Relaxed structures: P42/mnm CrO2(100) on Cmcm TiSi2(010)

6 cells of CrO2(100) on 6 of TiSi2(010), with [01-2] along [001]; the film is strained by +2.3% and −4.4% in the plane and +1.2% along its normal. The learned potential PET-MAD placed the film on the substrate, for up to three pairs of terminations. DFT then relaxed up to 6 Å on each side of the interface, with the rest of the substrate held and the rest of the film rigid, and the same atoms of each slab alone.

The interface (36 Cr, 72 O, 48 Si and 24 Ti atoms), relaxed in r2SCAN+rVV10:
180
Lattice="0 7.1268 0 -10.5672 0 0 0 0 40.32" pbc="T T F"
Si -7.049 0.892 7.173
Si -3.527 0.892 7.173
Si -0.005 0.892 7.173
Si -8.808 2.679 7.188
Si -5.286 2.679 7.188
Si -1.763 2.679 7.188
Si -7.049 4.456 7.173
Si -3.527 4.456 7.173
Si -0.005 4.456 7.173
Si -8.808 6.242 7.188
Si -5.286 6.242 7.188
Si -1.763 6.242 7.188
Ti -8.809 0.892 9.203
Ti -5.286 0.892 9.203
Ti -1.764 0.892 9.203
Ti -8.809 4.455 9.203
Ti -5.286 4.455 9.203
Ti -1.764 4.455 9.203
Si -7.048 2.674 9.689
Si -3.525 2.674 9.689
Si -0.003 2.674 9.689
Si -7.048 6.238 9.689
Si -3.525 6.238 9.689
Si -0.003 6.238 9.689
Si -7.045 0.89 11.307
Si -3.523 0.89 11.307
Si 0 0.89 11.307
Si -7.045 4.454 11.307
Si -3.523 4.454 11.307
Si 0 4.454 11.307
Ti -8.806 2.673 11.926
Ti -5.284 2.673 11.926
Ti -1.761 2.673 11.926
Ti -8.806 6.236 11.926
Ti -5.284 6.236 11.926
Ti -1.761 6.236 11.926
Si -8.799 0.89 13.915
Si -5.288 0.896 13.899
Si -1.757 0.886 13.879
Si -10.556 2.68 13.906
Si -3.529 2.668 13.891
Si -8.806 4.452 13.926
Si -5.296 4.451 13.893
Si -1.751 4.463 13.88
Si -10.559 6.231 13.917
Si -7.051 6.234 13.923
Si -3.519 6.242 13.883
Si -7.051 2.675 13.953
Ti -3.522 4.454 15.83
Ti -3.532 0.903 15.894
Ti -0.008 0.891 15.854
Ti -7.072 4.445 15.943
Ti -10.542 4.459 15.914
Ti -7.042 0.903 15.953
Si -1.764 2.725 16.293
Si -5.276 6.209 16.323
Si -1.79 6.22 16.522
Si -5.275 2.727 16.65
Si -8.836 6.316 16.653
Si -8.802 2.584 16.781
Si -1.641 1.026 17.869
Si -5.308 0.786 17.996
Si -1.952 4.373 18.026
Si -4.913 4.661 18.084
Si -8.81 4.477 18.169
Si -8.781 0.949 18.568
Ti -0.171 6.286 18.641
Ti -6.946 6.058 18.676
Ti -3.612 2.453 18.762
Ti -0.083 2.807 18.762
Ti -3.2 6.632 18.998
Ti -6.487 2.813 19.07
O -7.947 1.595 19.973
O -1.395 6.123 20.139
O -3.244 1.006 20.278
O -5.134 3.021 20.309
O -10.435 3.231 20.488
O -6.834 5.875 20.452
Cr -5.338 5.023 21.513
Cr -0.008 5.024 21.513
Cr -6.979 0.345 21.593
Cr -1.74 0.324 21.561
Cr -3.554 2.61 21.569
Cr -8.836 2.677 21.572
O -8.936 4.426 22.132
O -3.655 4.402 22.068
O -0.083 6.802 22.148
O -1.907 2.053 22.2
O -5.355 6.777 22.158
O -7.198 2.065 22.262
O -1.083 4.396 22.817
O -8.101 6.775 22.816
O -2.81 6.766 22.818
O -9.876 2.031 22.868
O -4.615 2.003 22.867
O -6.356 4.39 22.851
Cr -9.697 0.331 23.733
Cr -4.417 0.313 23.744
Cr -0.905 2.713 23.737
Cr -7.939 5.094 23.73
Cr -2.66 5.078 23.706
Cr -6.195 2.711 23.76
O -6.031 0.998 24.531
O -0.751 1.005 24.516
O -7.801 3.399 24.537
O -2.524 3.384 24.508
O -4.27 5.74 24.506
O -9.556 5.76 24.51
O -8.664 1.017 25.093
O -3.378 1.015 25.087
O -10.437 3.396 25.093
O -5.146 3.389 25.097
O -6.907 5.773 25.088
O -1.627 5.765 25.077
Cr -1.8 0.318 25.945
Cr -3.56 2.696 25.95
Cr -5.322 5.07 25.95
Cr -0.044 5.072 25.945
Cr -7.085 0.321 25.953
Cr -8.847 2.698 25.951
O -7.27 1.997 26.811
O -1.986 1.997 26.811
O -9.031 4.373 26.811
O -3.748 4.373 26.811
O -5.509 6.748 26.811
O -0.225 6.748 26.811
O -9.912 1.997 27.28
O -4.628 1.997 27.28
O -6.389 4.373 27.28
O -1.106 4.373 27.28
O -8.151 6.748 27.28
O -2.867 6.748 27.28
Cr -9.726 0.34 28.16
Cr -4.443 0.34 28.16
Cr -6.204 2.716 28.16
Cr -0.921 2.716 28.16
Cr -7.965 5.091 28.16
Cr -2.682 5.091 28.16
O -6.019 1.059 29.04
O -0.735 1.059 29.04
O -7.78 3.435 29.04
O -2.496 3.435 29.04
O -9.541 5.81 29.04
O -4.258 5.81 29.04
O -8.661 1.059 29.509
O -3.377 1.059 29.509
O -10.422 3.435 29.509
O -5.138 3.435 29.509
O -6.899 5.81 29.509
O -1.616 5.81 29.509
Cr -7.085 0.34 30.389
Cr -1.801 0.34 30.389
Cr -8.846 2.716 30.389
Cr -3.562 2.716 30.389
Cr -5.324 5.091 30.389
Cr -0.04 5.091 30.389
O -7.27 1.997 31.269
O -1.986 1.997 31.269
O -9.031 4.373 31.269
O -3.748 4.373 31.269
O -5.509 6.748 31.269
O -0.225 6.748 31.269
O -9.912 1.997 31.738
O -4.628 1.997 31.738
O -6.389 4.373 31.738
O -1.106 4.373 31.738
O -8.151 6.748 31.738
O -2.867 6.748 31.738
Cr -9.726 0.34 32.618
Cr -4.443 0.34 32.618
Cr -6.204 2.716 32.618
Cr -0.921 2.716 32.618
Cr -7.965 5.091 32.618
Cr -2.682 5.091 32.618
O -6.019 1.059 33.498
O -0.735 1.059 33.498
O -7.78 3.435 33.498
O -2.496 3.435 33.498
O -9.541 5.81 33.498
O -4.258 5.81 33.498

The strained slab of P42/mnm CrO2(100) alone (36 Cr and 72 O atoms), relaxed in r2SCAN+rVV10:
108
Lattice="0 7.1268 0 -10.5672 0 0 0 0 25.92" pbc="T T F"
O -8.721 1.01 6.518
O -3.437 1.01 6.518
O -10.482 3.386 6.518
O -5.199 3.386 6.518
O -6.96 5.762 6.518
O -1.676 5.762 6.518
Cr -7.385 0.145 7.412
Cr -2.102 0.145 7.412
Cr -9.146 2.521 7.413
Cr -3.863 2.521 7.413
Cr -5.624 4.896 7.412
Cr -0.341 4.896 7.412
O -7.334 1.929 8.123
O -2.051 1.929 8.123
O -9.095 4.304 8.123
O -3.812 4.304 8.123
O -5.573 6.68 8.123
O -0.289 6.68 8.123
O -10.048 1.904 8.797
O -4.764 1.904 8.796
O -6.526 4.28 8.797
O -1.242 4.28 8.797
O -8.287 6.655 8.797
O -3.003 6.655 8.797
Cr -9.934 0.168 9.624
Cr -4.651 0.168 9.624
Cr -6.412 2.543 9.624
Cr -1.129 2.543 9.624
Cr -8.173 4.919 9.624
Cr -2.89 4.919 9.624
O -6.248 0.854 10.434
O -0.965 0.854 10.434
O -8.009 3.23 10.434
O -2.726 3.23 10.434
O -9.771 5.605 10.434
O -4.487 5.605 10.434
O -8.892 0.859 11.009
O -3.609 0.859 11.009
O -5.37 3.235 11.009
O -0.086 3.235 11.009
O -7.131 5.61 11.009
O -1.847 5.61 11.009
Cr -7.307 0.167 11.857
Cr -2.024 0.167 11.857
Cr -9.068 2.543 11.857
Cr -3.785 2.543 11.857
Cr -5.546 4.918 11.857
Cr -0.262 4.918 11.857
O -7.488 1.843 12.725
O -2.204 1.843 12.725
O -9.249 4.218 12.725
O -3.965 4.218 12.725
O -5.727 6.594 12.725
O -0.443 6.594 12.725
O -10.13 1.843 13.195
O -4.846 1.843 13.195
O -6.607 4.218 13.195
O -1.324 4.218 13.195
O -8.368 6.594 13.195
O -3.085 6.594 13.195
Cr -9.944 0.186 14.075
Cr -4.661 0.186 14.075
Cr -6.422 2.562 14.075
Cr -1.138 2.562 14.075
Cr -8.183 4.937 14.075
Cr -2.9 4.937 14.075
O -6.237 0.905 14.954
O -0.953 0.905 14.954
O -7.998 3.281 14.954
O -2.714 3.281 14.954
O -9.759 5.656 14.954
O -4.475 5.656 14.954
O -8.878 0.905 15.424
O -3.595 0.905 15.424
O -5.356 3.281 15.424
O -0.072 3.281 15.424
O -7.117 5.656 15.424
O -1.833 5.656 15.424
Cr -7.302 0.186 16.304
Cr -2.019 0.186 16.304
Cr -9.064 2.562 16.304
Cr -3.78 2.562 16.304
Cr -5.541 4.937 16.304
Cr -0.258 4.937 16.304
O -7.488 1.843 17.184
O -2.204 1.843 17.184
O -9.249 4.218 17.184
O -3.965 4.218 17.184
O -5.727 6.594 17.184
O -0.443 6.594 17.184
O -10.13 1.843 17.653
O -4.846 1.843 17.653
O -6.607 4.218 17.653
O -1.324 4.218 17.653
O -8.368 6.594 17.653
O -3.085 6.594 17.653
Cr -9.944 0.186 18.533
Cr -4.661 0.186 18.533
Cr -6.422 2.562 18.533
Cr -1.138 2.562 18.533
Cr -8.183 4.937 18.533
Cr -2.9 4.937 18.533
O -6.237 0.905 19.413
O -0.953 0.905 19.413
O -7.998 3.281 19.413
O -2.714 3.281 19.413
O -9.759 5.656 19.413
O -4.475 5.656 19.413

The interface (36 Cr, 72 O, 48 Si and 24 Ti atoms), relaxed in r2SCAN+rVV10:
180
Lattice="0 7.1268 0 -10.5672 0 0 0 0 40.32" pbc="T T F"
Si -8.805 0.889 7.049
Si -5.283 0.889 7.049
Si -1.76 0.889 7.049
Si -8.805 4.452 7.049
Si -5.283 4.452 7.049
Si -1.76 4.452 7.049
Ti -7.045 2.671 7.639
Ti -3.522 2.671 7.639
Ti 0 2.671 7.639
Ti -7.045 6.235 7.639
Ti -3.522 6.235 7.639
Ti 0 6.235 7.639
Si -10.565 0.893 9.592
Si -7.043 0.893 9.592
Si -3.52 0.893 9.592
Si -8.805 2.675 9.614
Si -5.282 2.675 9.614
Si -1.76 2.675 9.614
Si -10.565 4.457 9.592
Si -7.043 4.457 9.592
Si -3.52 4.457 9.592
Si -8.805 6.238 9.614
Si -5.282 6.238 9.614
Si -1.76 6.238 9.614
Ti -8.806 0.891 11.609
Ti -5.284 0.891 11.609
Ti -1.761 0.891 11.609
Ti -8.806 4.454 11.609
Ti -5.284 4.454 11.609
Ti -1.761 4.454 11.609
Si -7.045 2.673 12.181
Si -3.522 2.673 12.181
Si 0 2.673 12.181
Si -7.045 6.236 12.181
Si -3.522 6.236 12.181
Si 0 6.236 12.181
Si -7.045 0.891 13.757
Si -3.522 0.891 13.757
Si 0 0.891 13.757
Si -7.045 4.454 13.757
Si -3.522 4.454 13.757
Si 0 4.454 13.757
Ti -8.808 2.668 14.334
Ti -5.285 2.676 14.343
Ti -1.763 2.672 14.34
Ti -8.802 6.234 14.339
Ti -5.275 6.245 14.333
Ti -1.771 6.227 14.322
Si -1.788 0.893 16.325
Si -1.753 4.433 16.348
Si -0.014 6.185 16.32
Si -7.027 6.268 16.347
Si -8.817 0.889 16.369
Si -5.279 0.925 16.369
Si -10.555 2.654 16.406
Si -7.062 2.691 16.423
Si -3.526 2.68 16.387
Si -8.806 4.445 16.353
Si -5.275 4.455 16.353
Si -3.53 6.245 16.378
Ti -0.101 0.736 18.264
Ti -10.531 4.439 18.332
Ti -7.023 4.547 18.295
Ti -3.508 4.469 18.335
Ti -3.529 0.918 18.359
Ti -7.017 0.978 18.374
Si -8.776 6.306 18.546
Si -1.739 2.561 18.946
Si -5.328 6.316 18.888
Si -1.783 6.156 18.994
Si -5.225 2.924 19.339
Si -9.311 2.013 19.808
O -9.263 3.681 19.97
O -7.773 1.611 20.289
O -2.467 1.735 20.283
O -4.216 3.895 20.346
O -0.788 6.517 20.292
O -5.989 6.21 20.43
Cr -6.126 0.888 21.416
Cr -0.902 0.987 21.412
Cr -9.686 5.74 21.39
Cr -2.653 3.336 21.479
Cr -7.761 3.383 21.47
Cr -4.393 5.654 21.465
O -9.765 0.341 21.994
O -4.473 0.304 22.045
O -8.034 5.124 22.014
O -6.167 2.675 22.051
O -0.968 2.738 22.052
O -2.724 5.08 22.075
O -8.941 2.674 22.662
O -0.143 5.062 22.703
O -7.18 0.299 22.759
O -1.901 0.312 22.758
O -3.651 2.66 22.785
O -5.429 5.029 22.782
Cr -8.778 0.99 23.599
Cr -3.499 0.965 23.624
Cr -5.256 3.341 23.648
Cr -10.534 3.365 23.591
Cr -7.035 5.738 23.625
Cr -1.731 5.739 23.613
O -5.116 1.637 24.412
O -10.395 1.662 24.38
O -6.889 4.02 24.396
O -1.585 4.032 24.396
O -8.646 6.409 24.397
O -3.352 6.394 24.408
O -7.759 1.663 24.977
O -2.464 1.655 24.984
O -9.507 4.038 24.962
O -4.228 4.032 24.996
O -5.997 6.405 24.988
O -0.702 6.414 24.973
Cr -6.169 0.963 25.837
Cr -0.875 0.97 25.828
Cr -7.929 3.341 25.831
Cr -2.634 3.342 25.834
Cr -9.685 5.718 25.83
Cr -4.4 5.717 25.838
O -9.87 0.266 26.695
O -4.586 0.266 26.695
O -6.348 2.642 26.695
O -1.064 2.642 26.695
O -8.109 5.018 26.695
O -2.825 5.018 26.695
O -7.228 0.266 27.165
O -1.945 0.266 27.165
O -8.989 2.642 27.165
O -3.706 2.642 27.165
O -5.467 5.018 27.165
O -0.183 5.018 27.165
Cr -8.804 0.985 28.044
Cr -3.521 0.985 28.044
Cr -10.565 3.361 28.044
Cr -5.282 3.361 28.044
Cr -7.043 5.736 28.044
Cr -1.759 5.736 28.044
O -10.38 1.704 28.924
O -5.096 1.704 28.924
O -6.857 4.08 28.924
O -1.574 4.08 28.924
O -8.619 6.455 28.924
O -3.335 6.455 28.924
O -7.738 1.704 29.394
O -2.454 1.704 29.394
O -9.499 4.08 29.394
O -4.216 4.08 29.394
O -5.977 6.455 29.394
O -0.693 6.455 29.394
Cr -6.162 0.985 30.274
Cr -0.879 0.985 30.274
Cr -7.923 3.361 30.274
Cr -2.64 3.361 30.274
Cr -9.685 5.736 30.274
Cr -4.401 5.736 30.274
O -9.87 0.266 31.153
O -4.586 0.266 31.153
O -6.348 2.642 31.153
O -1.064 2.642 31.153
O -8.109 5.018 31.153
O -2.825 5.018 31.153
O -7.228 0.266 31.623
O -1.945 0.266 31.623
O -8.989 2.642 31.623
O -3.706 2.642 31.623
O -5.467 5.018 31.623
O -0.183 5.018 31.623
Cr -8.804 0.985 32.503
Cr -3.521 0.985 32.503
Cr -10.565 3.361 32.503
Cr -5.282 3.361 32.503
Cr -7.043 5.736 32.503
Cr -1.759 5.736 32.503
O -10.38 1.704 33.383
O -5.096 1.704 33.383
O -6.857 4.08 33.383
O -1.574 4.08 33.383
O -8.619 6.455 33.383
O -3.335 6.455 33.383

The interface (36 Cr, 72 O, 48 Si and 24 Ti atoms), relaxed in r2SCAN+rVV10:
180
Lattice="0 7.1268 0 -10.5672 0 0 0 0 40.32" pbc="T T F"
Ti -7.048 0.891 7.268
Ti -3.526 0.891 7.268
Ti -0.003 0.891 7.268
Ti -7.048 4.454 7.268
Ti -3.526 4.454 7.268
Ti -0.003 4.454 7.268
Si -8.809 2.673 7.451
Si -5.287 2.673 7.451
Si -1.764 2.673 7.451
Si -8.809 6.236 7.451
Si -5.287 6.236 7.451
Si -1.764 6.236 7.451
Si -8.807 0.889 9.179
Si -5.284 0.889 9.179
Si -1.762 0.889 9.179
Si -8.807 4.453 9.179
Si -5.284 4.453 9.179
Si -1.762 4.453 9.179
Ti -7.044 2.67 9.848
Ti -3.522 2.67 9.848
Ti 0.001 2.67 9.848
Ti -7.044 6.234 9.848
Ti -3.522 6.234 9.848
Ti 0.001 6.234 9.848
Si -7.045 0.891 11.801
Si -3.522 0.891 11.801
Si 0 0.891 11.801
Si -8.806 2.673 11.808
Si -5.284 2.673 11.808
Si -1.761 2.673 11.808
Si -7.045 4.454 11.801
Si -3.522 4.454 11.801
Si 0 4.454 11.801
Si -8.806 6.236 11.808
Si -5.284 6.236 11.808
Si -1.761 6.236 11.808
Ti -8.806 0.891 13.788
Ti -5.284 0.891 13.788
Ti -1.761 0.891 13.788
Ti -8.806 4.454 13.788
Ti -5.284 4.454 13.788
Ti -1.761 4.454 13.788
Si -7.032 2.665 14.34
Si -7.038 6.233 14.33
Si -3.522 2.667 14.408
Si -0.007 2.673 14.356
Si -3.511 6.245 14.404
Si -0.008 6.243 14.368
Si -7.029 0.883 15.935
Si -7.057 4.44 15.927
Si -3.518 0.886 16.029
Si -0.03 0.896 15.964
Si -10.556 4.466 15.96
Si -3.528 4.461 15.984
Ti -8.809 2.661 16.416
Ti -8.801 6.235 16.441
Ti -5.324 6.192 16.545
Ti -5.31 2.668 16.632
Ti -1.748 2.747 16.569
Ti -1.744 6.223 16.658
Si -8.857 0.899 18.161
Si -8.848 4.443 18.325
Si -1.705 0.991 18.403
Si -5.354 0.804 18.471
Si -10.453 2.616 18.635
Si -3.589 2.656 18.627
Si -5.384 4.503 18.559
Si -7.204 6.299 18.582
Si -7.171 2.567 18.656
Si -1.82 4.42 18.728
Si -10.524 6.41 18.792
Si -3.433 6.449 18.838
O -9.95 2.319 20.204
O -4.016 2.378 20.216
O -5.576 4.67 20.197
O -7.632 6.561 20.174
O -1.319 4.261 20.314
O -2.985 6.574 20.44
Cr -8.169 1.32 21.276
Cr -1.215 6.002 21.323
Cr -2.888 1.262 21.464
Cr -10.055 3.661 21.502
Cr -6.327 6.055 21.506
Cr -4.518 3.727 21.584
O -1.28 0.633 22.047
O -6.554 0.671 22.048
O -8.364 3.05 22.005
O -10.079 5.381 21.965
O -3.021 2.956 22.308
O -4.804 5.363 22.356
O -9.234 0.614 22.622
O -3.975 0.615 22.723
O -5.73 2.986 22.652
O -7.461 5.378 22.696
O -0.428 3.015 22.779
O -2.177 5.37 22.786
Cr -5.545 1.329 23.617
Cr -0.232 1.281 23.605
Cr -7.313 3.691 23.59
Cr -9.042 6.083 23.561
Cr -2.012 3.704 23.697
Cr -3.735 6.089 23.685
O -7.148 2.006 24.396
O -8.909 4.379 24.383
O -0.08 6.72 24.384
O -1.82 1.987 24.457
O -3.576 4.405 24.507
O -5.362 6.782 24.459
O -9.759 1.988 24.967
O -4.482 2.03 24.963
O -6.245 4.383 24.954
O -0.947 4.38 25.005
O -8.012 6.758 24.951
O -2.703 6.779 24.999
Cr -8.189 1.305 25.832
Cr -9.933 3.683 25.835
Cr -4.675 3.688 25.845
Cr -6.427 6.062 25.829
Cr -2.896 1.325 25.85
Cr -1.121 6.068 25.852
O -6.607 0.612 26.704
O -1.323 0.612 26.704
O -8.368 2.988 26.704
O -3.084 2.988 26.704
O -10.129 5.363 26.704
O -4.845 5.363 26.704
O -9.248 0.612 27.173
O -3.965 0.612 27.173
O -5.726 2.988 27.173
O -0.442 2.988 27.173
O -7.487 5.363 27.173
O -2.204 5.363 27.173
Cr -5.541 1.331 28.053
Cr -0.257 1.331 28.053
Cr -7.302 3.707 28.053
Cr -2.018 3.707 28.053
Cr -9.063 6.082 28.053
Cr -3.779 6.082 28.053
O -7.117 2.05 28.933
O -1.833 2.05 28.933
O -8.878 4.425 28.933
O -3.594 4.425 28.933
O -5.355 6.801 28.933
O -0.072 6.801 28.933
O -9.758 2.05 29.402
O -4.475 2.05 29.402
O -6.236 4.425 29.402
O -0.952 4.425 29.402
O -7.997 6.801 29.402
O -2.713 6.801 29.402
Cr -8.182 1.331 30.282
Cr -2.899 1.331 30.282
Cr -9.944 3.707 30.282
Cr -4.66 3.707 30.282
Cr -6.421 6.082 30.282
Cr -1.138 6.082 30.282
O -6.607 0.612 31.162
O -1.323 0.612 31.162
O -8.368 2.988 31.162
O -3.084 2.988 31.162
O -10.129 5.363 31.162
O -4.845 5.363 31.162
O -9.248 0.612 31.631
O -3.965 0.612 31.631
O -5.726 2.988 31.631
O -0.442 2.988 31.631
O -7.487 5.363 31.631
O -2.204 5.363 31.631
Cr -5.541 1.331 32.511
Cr -0.257 1.331 32.511
Cr -7.302 3.707 32.511
Cr -2.018 3.707 32.511
Cr -9.063 6.082 32.511
Cr -3.779 6.082 32.511
O -7.117 2.05 33.391
O -1.833 2.05 33.391
O -8.878 4.425 33.391
O -3.594 4.425 33.391
O -5.355 6.801 33.391
O -0.072 6.801 33.391
